Relaxed structures from a DFT study of the aqueous equilibrium [Ge(C6H4O2)(OH)2(H2O)] + C6H6O2 ⇌ [Ge(C6H4O2)2(H2O)2] + H2O; ligand, in any protonation state: catecholate

They can include metastable forms and fragments. Learned potentials proposed many of the starting structures.

A dissolved species (12 C, 1 Ge, 12 H and 6 O atoms, singlet), relaxed in B3LYP-D4 in a continuum of water:
31
pbc="F F F"
Ge -0.545 0.359 0.288
O -0.463 -1.372 -0.397
C -0.955 -1.39 -1.662
C -1.048 -2.538 -2.447
C -1.577 -2.439 -3.744
C -2.008 -1.206 -4.243
C -1.918 -0.048 -3.455
C -1.39 -0.144 -2.17
O -1.259 0.918 -1.326
H -0.71 -3.495 -2.044
H -1.65 -3.336 -4.363
H -2.418 -1.137 -5.254
H -2.251 0.922 -3.83
O 1.215 0.898 -0.001
C 1.931 0.764 1.145
C 3.279 1.095 1.265
C 3.92 0.917 2.502
C 3.216 0.415 3.601
C 1.857 0.082 3.484
C 1.222 0.256 2.257
O -0.091 -0.039 2.039
H 3.817 1.487 0.399
H 4.978 1.173 2.6
H 3.722 0.279 4.56
H 1.293 -0.31 4.334
O -2.478 -0.057 0.954
O -0.986 2.302 0.886
H -3.18 0.326 0.399
H -2.669 0.218 1.868
H -1.058 2.416 1.851
H -1.796 2.683 0.502

A dissolved species (12 C, 1 Ge, 14 H and 7 O atoms, singlet), relaxed in B3LYP-D4 in a continuum of water:
34
pbc="F F F"
Ge 1.36 -0.04 1.491
O -0.065 -1.032 2.178
C -0.721 -1.675 1.181
C -1.875 -2.434 1.369
C -2.481 -3.047 0.26
C -1.934 -2.9 -1.018
C -0.77 -2.139 -1.211
C -0.167 -1.53 -0.113
O 0.951 -0.767 -0.193
H -2.294 -2.538 2.373
H -3.387 -3.641 0.404
H -2.412 -3.378 -1.877
H -0.333 -2.012 -2.204
O 0.524 1.598 1.236
C -0.208 1.871 0.122
C -1.588 1.644 0.082
C -2.329 1.945 -1.065
C -1.69 2.479 -2.188
C -0.31 2.712 -2.163
C 0.425 2.41 -1.016
O 1.784 2.614 -0.937
H -2.067 1.219 0.966
H -3.406 1.76 -1.08
H -2.26 2.717 -3.089
H 0.207 3.127 -3.032
O 2.61 -1.8 1.622
O 2.022 0.34 3.126
O 3.006 0.774 0.569
H 2.139 2.934 -1.782
H 2.894 -2.164 0.765
H 3.413 -1.69 2.158
H 2.71 1.02 3.071
H 3.558 0.151 0.066
H 2.693 1.474 -0.07

A dissolved species (12 C, 1 Ge, 12 H and 6 O atoms, singlet), relaxed in B3LYP-D4 in a continuum of water:
31
pbc="F F F"
Ge 1.211 0.462 1.763
O 0.041 -0.923 1.505
C 0.465 -1.731 0.484
C -0.269 -2.806 -0.003
C 0.262 -3.559 -1.063
C 1.505 -3.23 -1.614
C 2.243 -2.144 -1.119
C 1.719 -1.395 -0.068
O 2.333 -0.325 0.496
H -1.239 -3.047 0.437
H -0.305 -4.406 -1.457
H 1.909 -3.821 -2.439
H 3.214 -1.877 -1.542
O -1.854 2.311 1.464
C -1.518 2.06 0.157
C -2.471 1.979 -0.86
C -2.07 1.718 -2.174
C -0.716 1.539 -2.474
C 0.238 1.62 -1.455
C -0.153 1.88 -0.14
O 0.775 1.975 0.874
H -3.526 2.121 -0.61
H -2.823 1.655 -2.963
H -0.399 1.334 -3.499
H 1.301 1.479 -1.664
O 2.48 0.66 2.981
O -0.184 1.087 3.189
H -2.817 2.364 1.571
H 2.154 1.114 3.776
H -0.936 1.528 2.712
H -0.567 0.378 3.735

A dissolved species (12 C, 1 Ge, 12 H and 6 O atoms, singlet), relaxed in B3LYP-D4 in a continuum of water:
31
pbc="F F F"
Ge -1.529 0.851 2.138
O 0.242 1.107 2.169
C 1.091 0.858 1.112
C 1.081 1.627 -0.052
C 1.96 1.321 -1.095
C 2.851 0.251 -0.963
C 2.873 -0.512 0.209
C 1.993 -0.211 1.251
O 1.998 -0.966 2.384
H 0.368 2.449 -0.134
H 1.943 1.917 -2.01
H 3.536 0.004 -1.777
H 3.562 -1.351 0.324
O -0.829 -1.505 0.919
C -0.971 -1.12 -0.385
C -0.433 -1.819 -1.464
C -0.626 -1.339 -2.764
C -1.357 -0.167 -2.978
C -1.884 0.541 -1.892
C -1.683 0.072 -0.594
O -2.173 0.79 0.466
H 0.136 -2.733 -1.274
H -0.203 -1.888 -3.609
H -1.513 0.208 -3.992
H -2.437 1.471 -2.035
O -2.099 -0.423 3.223
O -2.133 2.367 2.814
H 1.317 -0.625 2.99
H -0.133 -2.174 1.023
H -1.908 -1.297 2.841
H -3.04 2.295 3.154

A dissolved species with 12 outer waters (12 C, 1 Ge, 36 H and 18 O atoms, singlet), relaxed in B3LYP-D4 in a continuum of water:
67
pbc="F F F"
Ge -0.101 -0.755 -0.067
O -0.188 -2.564 -0.622
C -0.735 -2.656 -1.86
C -0.974 -3.859 -2.522
C -1.54 -3.832 -3.806
C -1.861 -2.616 -4.415
C -1.625 -1.402 -3.75
C -1.064 -1.427 -2.475
O -0.799 -0.31 -1.746
H -0.715 -4.802 -2.035
H -1.728 -4.773 -4.329
H -2.301 -2.603 -5.416
H -1.874 -0.444 -4.212
O 1.695 -0.488 -0.612
C 2.522 -0.524 0.459
C 3.878 -0.207 0.42
C 4.628 -0.263 1.607
C 4.022 -0.624 2.813
C 2.653 -0.939 2.856
C 1.908 -0.892 1.68
O 0.582 -1.167 1.616
H 4.338 0.078 -0.529
H 5.693 -0.019 1.581
H 4.611 -0.663 3.732
H 2.165 -1.223 3.792
O -1.912 -0.923 0.693
O -0.183 1.168 0.417
H -2.614 -0.341 0.245
H -1.974 -0.751 1.683
H -0.21 1.31 1.417
H -0.915 1.748 0
O -3.707 0.628 -0.371
H -3.996 0.321 -1.244
H -3.182 1.449 -0.542
O -0.721 2.15 -3.035
H 0.221 2.442 -2.993
H -0.705 1.24 -2.663
O -0.217 1.524 3.023
H -0.873 0.824 3.264
H 0.634 1.192 3.353
O -0.967 -2.959 3.835
H -0.986 -3.429 2.962
H -1.474 -3.522 4.439
O -1.949 2.676 -0.698
H -1.547 2.69 -1.605
H -1.865 3.586 -0.311
O -1.989 -0.544 3.303
H -2.868 -0.447 3.7
H -1.642 -1.433 3.596
O 2.028 2.841 0.006
H 2.838 2.412 0.326
H 1.336 2.147 0.083
O 1.988 2.738 -2.825
H 2.218 1.795 -2.999
H 2.075 2.833 -1.851
O -1.521 5.072 0.486
H -0.792 4.793 1.099
H -2.235 5.383 1.063
O -0.993 -4.232 1.4
H -1.892 -4.515 1.176
H -0.721 -3.642 0.655
O 0.539 4.158 2.041
H 1.154 3.797 1.365
H 0.187 3.362 2.484
O 2.409 -0.001 -3.176
H 1.676 -0.337 -3.714
H 2.161 -0.228 -2.246

A dissolved species with 12 outer waters (12 C, 1 Ge, 38 H and 19 O atoms, singlet), relaxed in B3LYP-D4 in a continuum of water:
70
pbc="F F F"
Ge -0.253 -0.79 0.471
O -1.849 -1.48 1.192
C -2.576 -2.114 0.242
C -3.844 -2.652 0.46
C -4.519 -3.274 -0.603
C -3.929 -3.355 -1.868
C -2.652 -2.816 -2.092
C -1.982 -2.2 -1.039
O -0.758 -1.631 -1.151
H -4.296 -2.578 1.452
H -5.514 -3.694 -0.434
H -4.462 -3.838 -2.691
H -2.181 -2.865 -3.076
O -1.013 0.877 -0.06
C -1.671 1.028 -1.25
C -3.069 1.018 -1.294
C -3.748 1.215 -2.501
C -3.023 1.417 -3.679
C -1.625 1.414 -3.65
C -0.944 1.221 -2.444
O 0.421 1.176 -2.389
H -3.616 0.851 -0.364
H -4.84 1.207 -2.517
H -3.543 1.571 -4.628
H -1.046 1.553 -4.566
O 0.708 -2.56 0.839
O 0.385 -0.162 2.059
O 1.387 -0.176 -0.386
H 0.86 1.784 -3.056
H 1.218 -2.926 0.044
H 1.365 -2.504 1.569
H -0.306 -0.061 2.759
H 2.283 -0.626 -0.31
H 1.223 0.319 -1.236
O -1.516 0.351 3.949
H -1.904 1.042 3.355
H -1.121 0.842 4.685
O 0.483 3.208 0.4
H -0.022 2.393 0.184
H 1.134 2.896 1.065
O 1.59 2.982 -3.88
H 1.688 3.607 -3.113
H 2.493 2.751 -4.145
O 3.761 -1.064 5.039
H 3.453 -0.122 5.046
H 4.728 -1.014 5.011
O 3.659 -1.359 0.133
H 3.456 -1.45 1.102
H 4.469 -0.833 0.066
O 1.62 4.556 -1.677
H 1.232 4.035 -0.924
H 2.495 4.834 -1.368
O -2.414 2.062 2.02
H -2.034 2.949 2.105
H -1.92 1.65 1.271
O 0.89 -2.126 -3.216
H 0.23 -1.877 -2.522
H 1.293 -1.285 -3.483
O 2.716 1.467 4.933
H 2.533 1.675 3.984
H 3.282 2.189 5.247
O 2.119 1.879 2.264
H 1.48 1.125 2.144
H 2.912 1.61 1.775
O 2.215 -3.398 -1.144
H 2.944 -2.807 -0.863
H 1.844 -2.972 -1.954
O 2.63 -1.636 2.612
H 3.084 -1.532 3.484
H 1.903 -0.973 2.609
